Relaxed structures from a DFT study of the Si vacancy at the threading edge (a-type) dislocation in SiC (P63mc)

They can include metastable forms and reference structures, such as a clean host or a free molecule. Learned potentials proposed many of the starting structures, and made any amorphous part.

The defect in the dipole's cell (C240Si239, charge +2), relaxed in r2SCAN:
479
Lattice="13.9724 -16.1839 0.0157 16.7774 16.1839 -0.0009 0 0 10.0766" pbc="T T T"
Si 2.993 -3.256 0.005
Si 8.901 -3.32 0.01
Si 11.854 -3.204 0.009
Si 9.967 -0.526 0.008
Si 12.998 -0.463 0.009
Si 16.069 -0.417 0.021
Si 19.23 -0.292 0.034
Si 4.023 2.099 0.012
Si 7.675 2.087 0.027
Si 10.906 2.226 0.01
Si 14.015 2.282 0.015
Si 17.038 2.349 0.032
Si 25.372 2.313 0.019
Si 9.036 4.89 0.006
Si 12.174 4.974 0.007
Si 15.237 5.022 0.008
Si 18.218 5.128 0.006
Si 4.796 -0.765 0.074
Si 7.111 -0.793 0.112
C 5.95 -3.458 1.849
C 14.774 -13.973 1.9
C 10.359 -11.265 1.891
C 13.444 -11.29 1.9
C 16.599 -11.33 1.909
C 8.974 -8.586 1.882
C 12.009 -8.615 1.894
C 15.095 -8.607 1.902
C 18.221 -8.595 1.907
C 21.334 -8.566 1.91
C 7.482 -5.983 1.874
C 10.495 -5.957 1.887
C 13.522 -5.913 1.897
C 16.611 -5.866 1.901
C 19.744 -5.772 1.907
C 22.871 -5.755 1.905
C 8.908 -3.347 1.885
C 3.002 -3.248 1.886
C 11.86 -3.224 1.897
C 14.9 -3.175 1.9
C 18.031 -3.086 1.904
C 24.543 -3.063 1.895
C 21.292 -2.943 1.901
C 4.662 -0.677 1.924
C 7.293 -0.747 1.938
C 1.798 -0.489 1.874
C 10.06 -0.543 1.888
C 13.035 -0.47 1.896
C 16.115 -0.422 1.909
C 26.405 -0.413 1.892
C 29.52 -0.443 1.894
C 19.363 -0.305 1.95
C 23.155 -0.307 1.905
C 4.078 2.094 1.895
C 7.54 2.06 1.905
C 10.859 2.205 1.901
C 28.382 2.24 1.898
C 14.036 2.271 1.903
C 17.172 2.334 1.909
C 25.228 2.297 1.9
C 20.312 2.592 1.87
C 22.069 2.575 1.86
C 5.819 4.795 1.896
C 9.008 4.87 1.906
C 12.159 4.954 1.9
C 15.24 4.999 1.894
C 24.133 5.043 1.872
C 18.232 5.092 1.878
C 21.181 5.256 1.86
C 10.479 7.661 1.896
C 13.583 7.683 1.891
C 16.628 7.711 1.885
C 19.639 7.74 1.874
C 22.72 7.701 1.872
C 21.188 10.244 1.873
C 12.037 10.388 1.886
C 15.124 10.379 1.884
C 18.157 10.355 1.881
C 16.784 13.044 1.884
C 13.718 13.069 1.882
Si 21.327 -1.08 2.339
Si 13.113 -14.86 2.525
Si 11.852 -12.17 2.525
Si 14.973 -12.195 2.524
Si 10.462 -9.496 2.524
Si 13.532 -9.507 2.527
Si 16.646 -9.517 2.527
Si 19.783 -9.538 2.526
Si 5.943 -6.776 2.52
Si 8.987 -6.847 2.522
Si 12.012 -6.842 2.525
Si 15.076 -6.804 2.526
Si 18.192 -6.754 2.524
Si 21.314 -6.715 2.524
Si 7.452 -4.271 2.515
Si 4.436 -4.224 2.514
Si 10.418 -4.203 2.523
Si 13.41 -4.123 2.526
Si 16.499 -4.056 2.525
Si 26.099 -3.998 2.523
Si 19.681 -3.922 2.514
Si 22.912 -3.917 2.51
Si 5.97 -1.761 2.51
Si 8.734 -1.602 2.523
Si 3.168 -1.49 2.532
Si 11.604 -1.437 2.524
Si 14.63 -1.382 2.527
Si 17.789 -1.291 2.53
Si 24.754 -1.276 2.511
Si 27.922 -1.335 2.522
Si 5.708 0.965 2.471
Si 9.348 1.18 2.51
Si 2.32 1.257 2.505
Si 12.553 1.307 2.523
Si 15.695 1.364 2.531
Si 26.735 1.36 2.522
Si 18.915 1.499 2.531
Si 23.493 1.488 2.51
Si 4.192 3.901 2.502
Si 7.439 3.882 2.502
Si 10.643 4.003 2.516
Si 13.76 4.064 2.524
Si 16.813 4.121 2.525
Si 25.556 4.074 2.519
Si 19.786 4.301 2.513
Si 22.571 4.281 2.508
Si 8.942 6.7 2.517
Si 12.06 6.761 2.52
Si 15.134 6.789 2.522
Si 18.156 6.844 2.521
Si 24.202 6.787 2.52
Si 21.175 6.934 2.518
Si 10.472 9.486 2.511
Si 13.584 9.478 2.516
Si 16.636 9.475 2.519
Si 19.649 9.454 2.519
Si 18.244 12.101 2.519
Si 15.229 12.156 2.514
Si 17.016 14.817 2.513
C 5.951 -1.848 4.327
C 13.176 -14.864 4.423
C 11.888 -12.175 4.419
C 14.997 -12.194 4.424
C 10.476 -9.505 4.416
C 13.546 -9.511 4.422
C 16.656 -9.514 4.429
C 19.786 -9.544 4.435
C 8.99 -6.86 4.405
C 12.014 -6.854 4.417
C 5.937 -6.794 4.399
C 15.077 -6.809 4.426
C 18.196 -6.755 4.432
C 21.315 -6.719 4.434
C 4.429 -4.254 4.386
C 7.451 -4.304 4.391
C 10.414 -4.231 4.406
C 13.391 -4.14 4.42
C 16.489 -4.064 4.429
C 26.115 -4.008 4.426
C 19.692 -3.9 4.433
C 22.92 -3.92 4.431
C 8.757 -1.681 4.404
C 3.214 -1.51 4.407
C 11.551 -1.464 4.419
C 14.546 -1.407 4.421
C 27.996 -1.35 4.417
C 17.637 -1.309 4.417
C 24.89 -1.298 4.399
C 21.794 -1.003 4.416
C 5.64 1.057 4.413
C 9.312 1.18 4.425
C 2.362 1.264 4.415
C 12.477 1.298 4.424
C 15.574 1.353 4.423
C 26.83 1.351 4.412
C 18.618 1.535 4.407
C 23.709 1.466 4.39
C 4.197 3.916 4.412
C 7.425 3.859 4.417
C 10.617 3.996 4.42
C 13.718 4.054 4.422
C 16.75 4.12 4.418
C 25.603 4.067 4.411
C 19.719 4.286 4.391
C 22.63 4.261 4.386
C 8.931 6.689 4.42
C 12.046 6.754 4.42
C 15.117 6.782 4.417
C 18.138 6.833 4.406
C 24.213 6.778 4.405
C 21.171 6.902 4.392
C 19.648 9.435 4.397
C 10.47 9.479 4.417
C 13.584 9.471 4.414
C 16.637 9.467 4.407
C 15.251 12.145 4.407
C 18.263 12.088 4.399
C 17.074 14.802 4.408
C 20.629 -0.558 4.64
Si 14.824 -13.974 5.046
Si 10.398 -11.261 5.046
Si 13.472 -11.292 5.045
Si 16.61 -11.334 5.041
Si 8.981 -8.589 5.043
Si 12.017 -8.62 5.045
Si 15.096 -8.614 5.045
Si 18.219 -8.614 5.047
Si 21.331 -8.594 5.049
Si 7.474 -6.005 5.042
Si 10.487 -5.974 5.044
Si 13.507 -5.926 5.045
Si 16.593 -5.879 5.048
Si 5.945 -3.504 5.045
Si 8.894 -3.406 5.049
Si 3.03 -3.263 5.034
Si 11.823 -3.242 5.045
Si 14.851 -3.19 5.047
Si 4.78 -0.692 5.002
Si 26.549 -0.413 5.041
Si 23.558 -0.252 5.05
Si 7.522 2.014 5.043
Si 4.085 2.108 5.022
Si 10.808 2.2 5.043
Si 28.466 2.243 5.042
Si 13.94 2.267 5.047
Si 25.388 2.319 5.037
Si 16.983 2.369 5.047
Si 5.816 4.78 5.032
Si 8.991 4.842 5.031
Si 12.13 4.944 5.04
Si 15.196 5.002 5.046
Si 24.165 5.047 5.042
Si 18.192 5.096 5.046
Si 21.178 5.198 5.025
Si 10.476 7.636 5.036
Si 13.577 7.676 5.039
Si 16.622 7.71 5.039
Si 19.642 7.72 5.039
Si 22.713 7.681 5.04
Si 21.186 10.229 5.038
Si 18.172 10.344 5.036
Si 12.056 10.374 5.034
Si 15.14 10.371 5.035
Si 16.825 13.034 5.034
Si 13.768 13.06 5.03
Si 19.734 -5.823 5.051
Si 22.887 -5.813 5.053
Si 21.317 -3.213 5.122
Si 17.969 -3.09 5.059
Si 24.613 -3.077 5.051
Si 7.264 -1.012 5.1
Si 9.979 -0.56 5.067
Si 1.885 -0.495 5.055
Si 12.934 -0.481 5.053
Si 15.943 -0.418 5.055
Si 29.611 -0.448 5.05
Si 18.855 -0.147 5.105
Si 19.974 2.591 5.083
Si 22.382 2.562 5.073
C 14.818 -13.974 6.94
C 10.399 -11.253 6.932
C 13.467 -11.283 6.935
C 16.603 -11.324 6.937
C 8.989 -8.567 6.922
C 12.018 -8.604 6.932
C 15.097 -8.605 6.938
C 18.222 -8.606 6.945
C 21.333 -8.578 6.948
C 7.479 -5.978 6.915
C 10.486 -5.942 6.925
C 13.512 -5.91 6.935
C 16.605 -5.873 6.943
C 19.74 -5.783 6.947
C 22.87 -5.762 6.948
C 5.946 -3.484 6.905
C 3.025 -3.263 6.903
C 8.868 -3.338 6.915
C 11.817 -3.223 6.928
C 14.864 -3.184 6.937
C 17.998 -3.1 6.945
C 24.567 -3.073 6.939
C 21.284 -2.896 6.945
C 5.122 -0.775 6.876
C 6.769 -0.8 6.891
C 2.005 -0.504 6.937
C 9.823 -0.548 6.944
C 12.898 -0.479 6.94
C 29.634 -0.452 6.938
C 15.943 -0.434 6.944
C 26.544 -0.426 6.931
C 18.933 -0.324 6.943
C 23.492 -0.342 6.894
C 4.085 2.109 6.926
C 7.605 2.083 6.939
C 10.842 2.217 6.939
C 28.477 2.239 6.932
C 13.942 2.271 6.94
C 16.945 2.332 6.942
C 25.446 2.299 6.925
C 19.778 2.597 6.92
C 22.603 2.584 6.906
C 5.828 4.776 6.933
C 9.015 4.882 6.927
C 12.144 4.966 6.933
C 15.204 5.01 6.935
C 18.183 5.116 6.924
C 24.183 5.074 6.92
C 21.18 5.216 6.887
C 10.479 7.662 6.931
C 13.579 7.691 6.93
C 16.62 7.726 6.922
C 19.641 7.738 6.911
C 22.716 7.704 6.912
C 21.186 10.247 6.91
C 12.042 10.387 6.927
C 15.135 10.385 6.922
C 18.169 10.355 6.914
C 16.823 13.041 6.917
C 13.749 13.064 6.919
Si 4.569 -2.482 7.545
Si 22.321 0.892 7.53
Si 13.308 -13.059 7.567
Si 16.49 -13.125 7.57
Si 18.214 -10.463 7.569
Si 11.957 -10.375 7.567
Si 15.055 -10.408 7.567
Si 8.941 -10.297 7.566
Si 7.482 -7.687 7.562
Si 10.507 -7.697 7.565
Si 13.549 -7.703 7.565
Si 16.646 -7.7 7.567
Si 19.766 -7.661 7.571
Si 5.949 -5.164 7.563
Si 8.958 -5.082 7.568
Si 11.961 -5.008 7.564
Si 15.014 -4.985 7.565
Si 18.12 -4.922 7.566
Si 24.478 -4.885 7.564
Si 21.296 -4.846 7.58
Si 7.336 -2.536 7.57
Si 10.249 -2.329 7.566
Si 13.26 -2.269 7.565
Si 16.326 -2.222 7.569
Si 26.23 -2.2 7.564
Si 19.479 -2.089 7.561
Si 23.05 -2.099 7.554
Si 3.736 0.339 7.566
Si 8.1 0.333 7.589
Si 0.525 0.442 7.559
Si 11.26 0.44 7.574
Si 14.327 0.49 7.575
Si 25.121 0.542 7.571
Si 28.166 0.474 7.568
Si 17.327 0.566 7.605
Si 20.101 0.913 7.553
Si 5.836 2.91 7.572
Si 9.156 3.075 7.562
Si 12.331 3.172 7.566
Si 15.386 3.23 7.574
Si 27.016 3.169 7.566
Si 18.295 3.392 7.58
Si 24.092 3.355 7.57
Si 21.194 3.538 7.561
Si 7.396 5.74 7.557
Si 10.545 5.836 7.559
Si 13.647 5.9 7.563
Si 16.665 5.975 7.564
Si 19.661 6.029 7.558
Si 22.707 5.999 7.558
Si 21.181 8.541 7.558
Si 8.907 8.555 7.557
Si 12.028 8.58 7.556
Si 15.102 8.611 7.558
Si 18.137 8.615 7.557
Si 19.716 11.179 7.555
Si 13.622 11.281 7.552
Si 16.689 11.274 7.554
Si 18.403 13.91 7.554
Si 15.355 13.961 7.551
C 8.924 -10.297 9.446
C 7.486 -7.671 9.439
C 5.954 -5.133 9.433
C 8.977 -5.063 9.449
C 4.511 -2.468 9.428
C 7.396 -2.493 9.436
C 3.541 0.365 9.434
C 8.304 0.37 9.444
C 20.421 0.904 9.415
C 22.03 0.891 9.401
C 24.043 3.348 9.447
C 21.199 3.597 9.377
C 16.686 5.977 9.449
C 19.663 6.049 9.43
C 22.713 6.018 9.428
C 18.131 8.623 9.442
C 21.186 8.553 9.438
C 19.7 11.184 9.444
C 13.6 11.291 9.448
C 16.669 11.284 9.446
C 18.349 13.919 9.444
C 15.298 13.967 9.445
C 14.391 -15.733 9.458
C 13.258 -13.054 9.465
C 16.454 -13.117 9.473
C 18.215 -10.46 9.476
C 11.937 -10.371 9.46
C 15.04 -10.402 9.469
C 10.508 -7.69 9.452
C 13.551 -7.693 9.463
C 16.653 -7.69 9.469
C 19.769 -7.637 9.475
C 11.981 -4.991 9.458
C 15.038 -4.97 9.464
C 18.143 -4.904 9.467
C 24.457 -4.87 9.465
C 21.297 -4.808 9.477
C 10.305 -2.305 9.454
C 13.322 -2.254 9.461
C 16.398 -2.211 9.468
C 26.166 -2.195 9.461
C 19.578 -2.092 9.464
C 22.972 -2.095 9.454
C 11.38 0.46 9.456
C 14.445 0.501 9.466
C 24.961 0.536 9.465
C 28.066 0.477 9.459
C 17.515 0.566 9.493
C 5.842 2.87 9.469
C 9.197 3.092 9.47
C 12.387 3.186 9.467
C 15.453 3.239 9.468
C 26.958 3.171 9.46
C 18.358 3.388 9.456
C 7.4 5.748 9.464
C 10.562 5.851 9.464
C 13.669 5.909 9.46
C 8.907 8.577 9.46
C 12.027 8.592 9.456
C 15.101 8.619 9.45
Si 21.283 -2.949 10.044
Si 14.764 -13.972 10.087
Si 13.441 -11.278 10.086
Si 16.583 -11.324 10.089
Si 10.372 -11.242 10.084
Si 8.98 -8.558 10.081
Si 12.01 -8.597 10.084
Si 15.088 -8.6 10.085
Si 18.217 -8.607 10.085
Si 21.334 -8.577 10.088
Si 7.48 -5.953 10.081
Si 10.494 -5.934 10.083
Si 13.519 -5.899 10.083
Si 16.608 -5.866 10.082
Si 19.733 -5.789 10.083
Si 22.879 -5.767 10.081
Si 5.946 -3.419 10.064
Si 14.898 -3.167 10.084
Si 18.03 -3.085 10.076
Si 24.541 -3.062 10.069
Si 1.875 -0.495 10.067
Si 26.443 -0.413 10.08
Si 29.55 -0.443 10.083
Si 23.265 -0.293 10.074
Si 28.418 2.245 10.087
Si 19.898 2.595 10.075
Si 22.5 2.584 10.067
Si 5.828 4.768 10.073
Si 24.157 5.082 10.078
Si 21.184 5.253 10.074
Si 10.492 7.666 10.075
Si 13.59 7.699 10.077
Si 16.629 7.732 10.078
Si 22.722 7.722 10.077
Si 19.645 7.759 10.077
Si 21.191 10.271 10.078
Si 12.041 10.394 10.068
Si 15.128 10.392 10.073
Si 18.16 10.362 10.076
Si 13.719 13.074 10.067
Si 16.788 13.052 10.074

The defect in the dipole's cell (C240Si239, charge +2, net moment 2 μB), relaxed in r2SCAN:
479
Lattice="13.9724 -16.1839 0.0157 16.7774 16.1839 -0.0009 0 0 10.0766" pbc="T T T"
Si 3.016 -3.252 0.006
Si 11.883 -3.21 0.007
Si 7.138 -0.833 0.003
Si 9.992 -0.538 0.006
Si 7.638 2.064 0.016
Si 25.414 2.289 0.014
Si 22.515 2.582 0.021
Si 8.997 4.897 0.003
Si 24.144 5.037 0.009
Si 21.161 5.232 0.02
Si 22.717 7.692 0.006
Si 19.639 7.752 0.005
Si 16.81 13.056 0.001
Si 4.832 -0.748 0.059
C 5.983 -3.457 1.846
C 7.413 -1.003 1.793
C 16.808 2.446 1.848
C 19.678 2.647 1.839
C 14.795 -13.955 1.902
C 10.381 -11.27 1.894
C 13.461 -11.274 1.9
C 16.594 -11.295 1.91
C 8.968 -8.624 1.888
C 12.022 -8.618 1.895
C 15.108 -8.577 1.903
C 18.23 -8.568 1.909
C 21.327 -8.557 1.91
C 7.487 -6.014 1.875
C 10.512 -5.994 1.886
C 13.543 -5.903 1.897
C 16.642 -5.825 1.903
C 22.904 -5.778 1.904
C 19.774 -5.735 1.911
C 8.954 -3.419 1.872
C 3.047 -3.228 1.889
C 11.887 -3.235 1.897
C 14.933 -3.157 1.896
C 24.618 -3.096 1.902
C 18.086 -3.016 1.903
C 21.403 -2.971 1.884
C 4.741 -0.615 1.931
C 1.853 -0.476 1.875
C 10.091 -0.549 1.899
C 13.036 -0.46 1.894
C 16.076 -0.371 1.901
C 26.519 -0.422 1.896
C 29.585 -0.44 1.899
C 23.426 -0.343 1.877
C 19.076 0.004 1.861
C 7.467 1.948 1.905
C 4.018 2.146 1.894
C 10.782 2.205 1.893
C 28.463 2.245 1.895
C 13.878 2.303 1.881
C 25.42 2.278 1.893
C 22.453 2.375 1.891
C 5.801 4.794 1.898
C 8.955 4.846 1.903
C 12.091 4.97 1.892
C 24.124 4.973 1.891
C 15.135 5.062 1.879
C 21.16 5.148 1.887
C 18.125 5.151 1.871
C 22.713 7.649 1.881
C 10.46 7.652 1.893
C 13.552 7.706 1.887
C 16.598 7.747 1.881
C 19.645 7.714 1.881
C 21.21 10.234 1.874
C 12.053 10.38 1.887
C 15.135 10.392 1.885
C 18.184 10.357 1.884
C 16.825 13.046 1.887
C 13.763 13.065 1.888
Si 13.166 -14.855 2.531
Si 11.882 -12.168 2.529
Si 14.982 -12.174 2.529
Si 10.478 -9.509 2.528
Si 13.552 -9.493 2.529
Si 16.655 -9.48 2.529
Si 19.783 -9.516 2.53
Si 8.997 -6.883 2.524
Si 12.042 -6.852 2.526
Si 5.949 -6.818 2.524
Si 15.11 -6.771 2.528
Si 18.225 -6.712 2.529
Si 21.332 -6.696 2.533
Si 7.477 -4.303 2.515
Si 10.469 -4.25 2.521
Si 4.461 -4.232 2.515
Si 13.455 -4.115 2.526
Si 16.561 -4.003 2.528
Si 22.986 -3.965 2.544
Si 26.144 -4.017 2.534
Si 19.755 -3.863 2.54
Si 5.997 -1.758 2.519
Si 8.852 -1.702 2.524
Si 3.222 -1.464 2.539
Si 11.643 -1.448 2.528
Si 14.649 -1.37 2.521
Si 24.918 -1.326 2.532
Si 27.997 -1.346 2.534
Si 17.816 -1.205 2.532
Si 5.501 1.103 2.512
Si 9.328 1.157 2.523
Si 2.308 1.28 2.514
Si 12.455 1.311 2.517
Si 26.875 1.346 2.533
Si 15.47 1.403 2.514
Si 23.861 1.407 2.537
Si 18.33 1.628 2.48
Si 4.163 3.949 2.51
Si 7.395 3.855 2.513
Si 10.587 4.008 2.514
Si 25.6 4.046 2.53
Si 13.672 4.096 2.514
Si 16.669 4.202 2.509
Si 19.643 4.339 2.512
Si 8.917 6.702 2.519
Si 24.197 6.726 2.529
Si 12.03 6.773 2.518
Si 15.089 6.833 2.517
Si 18.112 6.88 2.519
Si 21.171 6.863 2.528
Si 19.667 9.439 2.522
Si 10.483 9.475 2.519
Si 13.586 9.49 2.518
Si 16.639 9.498 2.52
Si 18.28 12.107 2.523
Si 15.26 12.159 2.52
Si 17.066 14.817 2.518
Si 21.937 -1.309 2.633
Si 20.907 1.552 2.589
Si 22.574 4.157 2.55
C 5.998 -1.823 4.327
C 13.214 -14.859 4.43
C 11.903 -12.175 4.424
C 15.005 -12.18 4.428
C 10.486 -9.519 4.419
C 13.564 -9.498 4.424
C 16.665 -9.486 4.431
C 19.785 -9.531 4.438
C 8.998 -6.899 4.41
C 12.043 -6.858 4.418
C 5.947 -6.829 4.403
C 15.113 -6.772 4.428
C 18.23 -6.716 4.435
C 21.336 -6.71 4.439
C 4.46 -4.256 4.384
C 7.476 -4.326 4.39
C 10.456 -4.262 4.404
C 13.44 -4.124 4.422
C 16.562 -3.991 4.433
C 26.167 -4.021 4.433
C 19.776 -3.853 4.442
C 8.816 -1.724 4.397
C 3.262 -1.493 4.413
C 11.597 -1.477 4.42
C 14.62 -1.382 4.418
C 28.05 -1.353 4.428
C 21.969 -1.317 4.377
C 24.972 -1.323 4.418
C 17.851 -1.192 4.428
C 5.577 1.1 4.43
C 9.269 1.155 4.431
C 2.368 1.279 4.421
C 12.393 1.299 4.421
C 26.911 1.338 4.425
C 15.409 1.389 4.413
C 20.887 1.443 4.428
C 23.876 1.381 4.418
C 18.261 1.647 4.389
C 7.395 3.848 4.42
C 4.18 3.94 4.418
C 10.573 3.994 4.418
C 25.609 4.029 4.422
C 13.655 4.078 4.414
C 22.571 4.086 4.437
C 16.652 4.193 4.405
C 19.631 4.337 4.386
C 8.918 6.689 4.421
C 24.195 6.701 4.419
C 12.03 6.759 4.417
C 15.087 6.823 4.411
C 21.17 6.848 4.402
C 18.11 6.873 4.401
C 19.669 9.426 4.398
C 10.494 9.459 4.422
C 13.597 9.483 4.415
C 16.648 9.491 4.406
C 18.3 12.094 4.402
C 15.287 12.152 4.411
C 17.118 14.806 4.414
C 22.998 -3.994 4.451
Si 10.396 -11.281 5.048
Si 13.478 -11.28 5.047
Si 16.604 -11.301 5.046
Si 8.971 -8.641 5.046
Si 12.029 -8.626 5.046
Si 15.113 -8.582 5.046
Si 18.23 -8.574 5.048
Si 7.486 -6.036 5.042
Si 10.508 -6.008 5.045
Si 13.54 -5.912 5.045
Si 16.642 -5.825 5.046
Si 19.78 -5.75 5.046
Si 5.975 -3.509 5.039
Si 8.939 -3.452 5.047
Si 3.062 -3.255 5.035
Si 11.867 -3.256 5.045
Si 14.914 -3.161 5.045
Si 24.648 -3.098 5.048
Si 18.097 -3.01 5.046
Si 4.82 -0.662 5.012
Si 12.979 -0.471 5.046
Si 16.033 -0.354 5.031
Si 23.468 -0.383 5.031
Si 19.139 0.11 5.016
Si 4.051 2.14 5.042
Si 10.757 2.2 5.048
Si 13.84 2.288 5.043
Si 25.437 2.259 5.048
Si 16.768 2.441 5.049
Si 19.645 2.641 5.017
Si 5.798 4.801 5.036
Si 8.962 4.85 5.031
Si 12.085 4.959 5.036
Si 15.124 5.054 5.037
Si 18.113 5.147 5.037
Si 21.152 5.128 5.034
Si 10.469 7.644 5.035
Si 22.71 7.636 5.045
Si 13.556 7.7 5.037
Si 16.6 7.742 5.037
Si 19.642 7.705 5.038
Si 21.205 10.216 5.04
Si 18.191 10.346 5.036
Si 12.069 10.375 5.037
Si 15.15 10.386 5.037
Si 16.854 13.038 5.037
Si 13.799 13.06 5.036
Si 14.83 -13.962 5.052
Si 21.329 -8.567 5.051
Si 22.92 -5.801 5.055
Si 21.454 -2.978 5.057
Si 7.341 -1.079 5.132
Si 10.023 -0.574 5.063
Si 1.914 -0.487 5.058
Si 26.577 -0.433 5.051
Si 29.643 -0.448 5.056
Si 7.476 2.01 5.051
Si 28.497 2.236 5.05
Si 22.422 2.28 5.08
Si 24.124 4.943 5.052
C 14.824 -13.963 6.945
C 10.386 -11.271 6.934
C 13.468 -11.273 6.937
C 16.6 -11.303 6.941
C 8.967 -8.625 6.928
C 12.023 -8.609 6.933
C 15.108 -8.578 6.939
C 18.228 -8.579 6.946
C 21.329 -8.563 6.949
C 7.49 -6.001 6.916
C 10.499 -5.971 6.926
C 13.536 -5.895 6.936
C 16.64 -5.823 6.943
C 19.766 -5.75 6.946
C 5.965 -3.493 6.897
C 8.904 -3.364 6.907
C 3.053 -3.258 6.906
C 11.851 -3.227 6.929
C 14.916 -3.147 6.937
C 24.596 -3.065 6.945
C 18.086 -3.01 6.943
C 5.158 -0.771 6.878
C 6.806 -0.81 6.892
C 9.857 -0.561 6.935
C 2.031 -0.496 6.941
C 12.949 -0.469 6.931
C 16.067 -0.388 6.912
C 23.553 -0.417 6.892
C 26.553 -0.422 6.942
C 29.656 -0.445 6.943
C 19.372 -0.197 6.891
C 4.075 2.125 6.938
C 7.583 2.079 6.941
C 10.804 2.22 6.942
C 28.478 2.241 6.938
C 13.884 2.298 6.933
C 25.415 2.269 6.932
C 16.857 2.399 6.931
C 19.708 2.66 6.904
C 5.815 4.788 6.936
C 8.986 4.886 6.927
C 24.106 4.948 6.935
C 12.104 4.981 6.928
C 15.151 5.053 6.924
C 18.137 5.159 6.912
C 21.158 5.221 6.898
C 10.466 7.669 6.931
C 13.559 7.714 6.927
C 19.637 7.739 6.912
C 22.716 7.676 6.919
C 16.603 7.754 6.919
C 21.2 10.238 6.912
C 12.051 10.398 6.93
C 15.142 10.401 6.924
C 18.183 10.362 6.915
C 16.848 13.049 6.92
C 13.774 13.073 6.925
C 22.889 -5.763 6.954
C 21.347 -2.92 6.961
C 22.354 2.293 6.971
Si 20.588 1.145 7.445
Si 4.596 -2.478 7.545
Si 19.64 -2.035 7.535
Si 13.306 -13.05 7.57
Si 16.481 -13.102 7.574
Si 11.949 -10.382 7.567
Si 15.054 -10.384 7.568
Si 18.209 -10.432 7.57
Si 7.479 -7.717 7.565
Si 10.5 -7.735 7.565
Si 13.557 -7.691 7.566
Si 16.663 -7.659 7.566
Si 19.774 -7.619 7.568
Si 5.964 -5.179 7.559
Si 8.976 -5.113 7.565
Si 11.98 -5.019 7.564
Si 15.047 -4.954 7.564
Si 18.171 -4.858 7.563
Si 24.484 -4.875 7.568
Si 21.328 -4.802 7.568
Si 7.37 -2.571 7.55
Si 10.283 -2.343 7.562
Si 13.304 -2.262 7.561
Si 16.406 -2.181 7.555
Si 26.243 -2.194 7.565
Si 23.041 -2.097 7.569
Si 3.752 0.35 7.566
Si 8.134 0.336 7.57
Si 11.285 0.447 7.568
Si 0.54 0.451 7.561
Si 14.373 0.528 7.562
Si 25.066 0.514 7.566
Si 28.171 0.474 7.57
Si 17.439 0.667 7.557
Si 5.819 2.925 7.574
Si 9.124 3.083 7.563
Si 12.282 3.194 7.563
Si 23.96 3.172 7.577
Si 26.994 3.152 7.567
Si 15.308 3.282 7.564
Si 18.214 3.439 7.558
Si 21.141 3.557 7.559
Si 7.378 5.763 7.557
Si 25.673 5.809 7.567
Si 10.513 5.852 7.557
Si 13.6 5.929 7.557
Si 16.619 6.008 7.557
Si 19.632 6.033 7.561
Si 22.69 5.966 7.568
Si 21.183 8.527 7.561
Si 8.902 8.578 7.558
Si 12.011 8.597 7.556
Si 15.085 8.632 7.557
Si 18.131 8.622 7.557
Si 19.731 11.179 7.556
Si 13.628 11.294 7.555
Si 16.7 11.281 7.556
Si 18.425 13.915 7.556
Si 15.373 13.967 7.554
C 7.482 -7.697 9.443
C 5.966 -5.146 9.432
C 8.99 -5.093 9.444
C 4.539 -2.461 9.434
C 7.425 -2.539 9.403
C 3.569 0.376 9.438
C 8.329 0.364 9.423
C 17.508 0.631 9.436
C 15.353 3.295 9.44
C 24.039 3.297 9.448
C 18.266 3.435 9.417
C 21.171 3.571 9.419
C 16.632 6.009 9.44
C 19.642 6.041 9.44
C 22.697 5.985 9.443
C 21.187 8.539 9.442
C 15.081 8.637 9.448
C 18.129 8.626 9.445
C 19.718 11.187 9.447
C 16.683 11.289 9.449
C 18.377 13.926 9.447
C 15.327 13.973 9.45
C 14.421 -15.723 9.462
C 16.455 -13.095 9.475
C 13.276 -13.043 9.465
C 11.937 -10.373 9.46
C 15.043 -10.379 9.469
C 18.211 -10.437 9.478
C 10.504 -7.715 9.453
C 13.555 -7.682 9.463
C 16.662 -7.658 9.47
C 19.772 -7.609 9.476
C 11.99 -4.998 9.459
C 15.055 -4.947 9.463
C 18.169 -4.861 9.469
C 24.471 -4.868 9.468
C 21.32 -4.79 9.473
C 10.323 -2.316 9.453
C 13.341 -2.244 9.459
C 16.426 -2.172 9.461
C 26.199 -2.193 9.467
C 23.017 -2.108 9.468
C 19.618 -2.041 9.472
C 11.385 0.466 9.453
C 14.444 0.534 9.455
C 24.988 0.53 9.462
C 28.099 0.482 9.463
C 20.504 0.91 9.484
C 5.825 2.874 9.472
C 9.15 3.089 9.474
C 12.321 3.208 9.458
C 26.977 3.164 9.457
C 7.377 5.761 9.464
C 10.518 5.859 9.461
C 13.611 5.938 9.45
C 25.684 5.851 9.451
C 8.898 8.586 9.46
C 12.006 8.603 9.454
C 13.608 11.299 9.451
C 21.908 0.853 9.687
Si 14.776 -13.958 10.088
Si 10.377 -11.256 10.086
Si 13.45 -11.267 10.087
Si 16.583 -11.295 10.089
Si 8.975 -8.591 10.083
Si 12.018 -8.601 10.084
Si 15.101 -8.574 10.085
Si 18.226 -8.573 10.087
Si 21.326 -8.553 10.088
Si 7.488 -5.979 10.079
Si 10.51 -5.959 10.08
Si 13.542 -5.888 10.083
Si 16.638 -5.827 10.082
Si 22.884 -5.754 10.083
Si 19.762 -5.75 10.087
Si 5.965 -3.434 10.056
Si 8.933 -3.354 10.072
Si 14.935 -3.142 10.079
Si 24.578 -3.071 10.082
Si 18.078 -3.037 10.076
Si 21.332 -2.932 10.071
Si 1.899 -0.487 10.067
Si 13.015 -0.453 10.081
Si 16.081 -0.378 10.081
Si 26.48 -0.417 10.084
Si 29.579 -0.439 10.088
Si 23.351 -0.343 10.064
Si 19.178 -0.248 10.081
Si 4.014 2.125 10.074
Si 10.859 2.232 10.078
Si 28.446 2.247 10.085
Si 13.939 2.313 10.075
Si 16.916 2.408 10.058
Si 19.778 2.649 10.062
Si 5.814 4.79 10.073
Si 12.121 4.995 10.077
Si 15.168 5.067 10.073
Si 18.155 5.164 10.076
Si 10.468 7.678 10.074
Si 13.56 7.722 10.074
Si 16.604 7.758 10.076
Si 21.201 10.258 10.077
Si 12.042 10.401 10.072
Si 15.129 10.406 10.075
Si 18.17 10.366 10.078
Si 13.742 13.078 10.074
